Relaxed structures: Mg4SSe2Te

A uniaxial stress strained Mg4SSe2Te along [001]. Positive strain is tensile. Indices refer to the conventional cell of the ordered crystal (C222). On the tetragonal axes of the simpler crystal in which S and Te aren't told apart, [001] is of the type <001>. The atoms and the rest of the lattice relaxed, so that the only stress is the imposed one.

Mg4SSe2Te (C222), relaxed in r2SCAN (VASP):
{"group": "C222", "cell": {"a": 5.98, "b": 18.048, "c": 11.957}, "sites": [["Mg", "4k", 0.25, 0.25, 0.3602], ["Mg", "4k", 0.25, 0.25, 0.8847], ["Mg", "8l", 0.2235, 0.4088, 0.124], ["Mg", "8l", 0.2249, 0.0756, 0.6303], ["S", "2d", 0, 0, 0.5], ["S", "4g", 0, 0.3281, 0], ["Se", "4j", 0, 0.5, 0.2474], ["Se", "8l", 0.0025, 0.1664, 0.7583], ["Te", "2a", 0, 0, 0], ["Te", "4h", 0, 0.3381, 0.5]]}

Mg4SSe2Te (C222), -1.6% uniaxial strain along [001], relaxed in r2SCAN (VASP):
{"group": "C222", "cell": {"a": 6.021, "b": 18.16, "c": 11.766}, "sites": [["Mg", "4k", 0.25, 0.25, 0.3602], ["Mg", "4k", 0.25, 0.25, 0.8846], ["Mg", "8l", 0.2237, 0.4088, 0.1238], ["Mg", "8l", 0.2249, 0.0756, 0.6307], ["S", "2d", 0, 0, 0.5], ["S", "4g", 0, 0.3281, 0], ["Se", "4j", 0, 0.5, 0.247], ["Se", "8l", 0.0022, 0.1664, 0.7585], ["Te", "2a", 0, 0, 0], ["Te", "4h", 0, 0.3383, 0.5]]}

Mg4SSe2Te (C222), -1.6% uniaxial strain along [001], relaxed in PBEsol (VASP):
{"group": "C222", "cell": {"a": 6.015, "b": 18.148, "c": 11.74}, "sites": [["Mg", "4k", 0.25, 0.25, 0.3602], ["Mg", "4k", 0.25, 0.25, 0.8848], ["Mg", "8l", 0.2233, 0.4087, 0.1237], ["Mg", "8l", 0.2245, 0.0755, 0.6308], ["S", "2d", 0, 0, 0.5], ["S", "4g", 0, 0.3279, 0], ["Se", "4j", 0, 0.5, 0.247], ["Se", "8l", 0.0028, 0.1664, 0.7586], ["Te", "2a", 0, 0, 0], ["Te", "4h", 0, 0.3385, 0.5]]}

Mg4SSe2Te (C222), -0.8% uniaxial strain along [001], relaxed in r2SCAN (VASP):
{"group": "C222", "cell": {"a": 6.001, "b": 18.103, "c": 11.861}, "sites": [["Mg", "4k", 0.25, 0.25, 0.3602], ["Mg", "4k", 0.25, 0.25, 0.8847], ["Mg", "8l", 0.2236, 0.4088, 0.1239], ["Mg", "8l", 0.2249, 0.0756, 0.6305], ["S", "2d", 0, 0, 0.5], ["S", "4g", 0, 0.3281, 0], ["Se", "4j", 0, 0.5, 0.2472], ["Se", "8l", 0.0024, 0.1664, 0.7584], ["Te", "2a", 0, 0, 0], ["Te", "4h", 0, 0.3382, 0.5]]}

Mg4SSe2Te (C222), -0.8% uniaxial strain along [001], relaxed in PBEsol (VASP):
{"group": "C222", "cell": {"a": 5.994, "b": 18.09, "c": 11.836}, "sites": [["Mg", "4k", 0.25, 0.25, 0.3601], ["Mg", "4k", 0.25, 0.25, 0.8848], ["Mg", "8l", 0.2231, 0.4087, 0.1238], ["Mg", "8l", 0.2245, 0.0755, 0.6305], ["S", "2d", 0, 0, 0.5], ["S", "4g", 0, 0.3279, 0], ["Se", "4j", 0, 0.5, 0.2472], ["Se", "8l", 0.003, 0.1663, 0.7585], ["Te", "2a", 0, 0, 0], ["Te", "4h", 0, 0.3384, 0.5]]}

Mg4SSe2Te (C222), +0.8% uniaxial strain along [001], relaxed in r2SCAN (VASP):
{"group": "C222", "cell": {"a": 5.959, "b": 17.993, "c": 12.053}, "sites": [["Mg", "4k", 0.25, 0.25, 0.3602], ["Mg", "4k", 0.25, 0.25, 0.8847], ["Mg", "8l", 0.2234, 0.4089, 0.1241], ["Mg", "8l", 0.2249, 0.0757, 0.6301], ["S", "2d", 0, 0, 0.5], ["S", "4g", 0, 0.3282, 0], ["Se", "4j", 0, 0.5, 0.2476], ["Se", "8l", 0.0026, 0.1664, 0.7583], ["Te", "2a", 0, 0, 0], ["Te", "4h", 0, 0.338, 0.5]]}

Mg4SSe2Te (C222), +0.8% uniaxial strain along [001], relaxed in PBEsol (VASP):
{"group": "C222", "cell": {"a": 5.951, "b": 17.978, "c": 12.027}, "sites": [["Mg", "4k", 0.25, 0.25, 0.3601], ["Mg", "4k", 0.25, 0.25, 0.8849], ["Mg", "8l", 0.2229, 0.4088, 0.124], ["Mg", "8l", 0.2245, 0.0756, 0.63], ["S", "2d", 0, 0, 0.5], ["S", "4g", 0, 0.328, 0], ["Se", "4j", 0, 0.5, 0.2477], ["Se", "8l", 0.0033, 0.1663, 0.7584], ["Te", "2a", 0, 0, 0], ["Te", "4h", 0, 0.3381, 0.5]]}

Mg4SSe2Te (C222), +1.6% uniaxial strain along [001], relaxed in r2SCAN (VASP):
{"group": "C222", "cell": {"a": 5.939, "b": 17.94, "c": 12.148}, "sites": [["Mg", "4k", 0.25, 0.25, 0.3602], ["Mg", "4k", 0.25, 0.25, 0.8847], ["Mg", "8l", 0.2232, 0.4089, 0.1242], ["Mg", "8l", 0.2249, 0.0757, 0.6299], ["S", "2d", 0, 0, 0.5], ["S", "4g", 0, 0.3282, 0], ["Se", "4j", 0, 0.5, 0.2478], ["Se", "8l", 0.0027, 0.1664, 0.7582], ["Te", "2a", 0, 0, 0], ["Te", "4h", 0, 0.338, 0.5]]}

Mg4SSe2Te (C222), +1.6% uniaxial strain along [001], relaxed in PBEsol (VASP):
{"group": "C222", "cell": {"a": 5.93, "b": 17.924, "c": 12.122}, "sites": [["Mg", "4k", 0.25, 0.25, 0.36], ["Mg", "4k", 0.25, 0.25, 0.8849], ["Mg", "8l", 0.2227, 0.4088, 0.1241], ["Mg", "8l", 0.2245, 0.0756, 0.6298], ["S", "2d", 0, 0, 0.5], ["S", "4g", 0, 0.3281, 0], ["Se", "4j", 0, 0.5, 0.2479], ["Se", "8l", 0.0035, 0.1663, 0.7583], ["Te", "2a", 0, 0, 0], ["Te", "4h", 0, 0.338, 0.5]]}

Mg4SSe2Te (C222), +1.6% uniaxial strain along [001], other dimensions held, relaxed in r2SCAN (VASP):
{"group": "C222", "cell": {"a": 5.98, "b": 18.048, "c": 12.148}, "sites": [["Mg", "4k", 0.25, 0.25, 0.3602], ["Mg", "4k", 0.25, 0.25, 0.8847], ["Mg", "8l", 0.2236, 0.4089, 0.1241], ["Mg", "8l", 0.2252, 0.0757, 0.6299], ["S", "2d", 0, 0, 0.5], ["S", "4g", 0, 0.3282, 0], ["Se", "4j", 0, 0.5, 0.2476], ["Se", "8l", 0.0024, 0.1664, 0.7582], ["Te", "2a", 0, 0, 0], ["Te", "4h", 0, 0.338, 0.5]]}

Mg4SSe2Te (C222), +1.6% uniaxial strain along [001], other dimensions held, relaxed in PBEsol (VASP):
{"group": "C222", "cell": {"a": 5.972, "b": 18.034, "c": 12.122}, "sites": [["Mg", "4k", 0.25, 0.25, 0.3601], ["Mg", "4k", 0.25, 0.25, 0.885], ["Mg", "8l", 0.2231, 0.4088, 0.124], ["Mg", "8l", 0.2248, 0.0756, 0.6298], ["S", "2d", 0, 0, 0.5], ["S", "4g", 0, 0.3281, 0], ["Se", "4j", 0, 0.5, 0.2477], ["Se", "8l", 0.0031, 0.1663, 0.7583], ["Te", "2a", 0, 0, 0], ["Te", "4h", 0, 0.338, 0.5]]}
